Relaxed crystal structures

GdCo2P2 (I4/mmm), relaxed in r2SCAN:
{"group": "I4/mmm", "cell": {"a": 3.85, "c": 9.428}, "sites": [["Gd", "2a", 0, 0, 0], ["Co", "4d", 0, 0.5, 0.25], ["P", "4e", 0, 0, 0.3688]]}
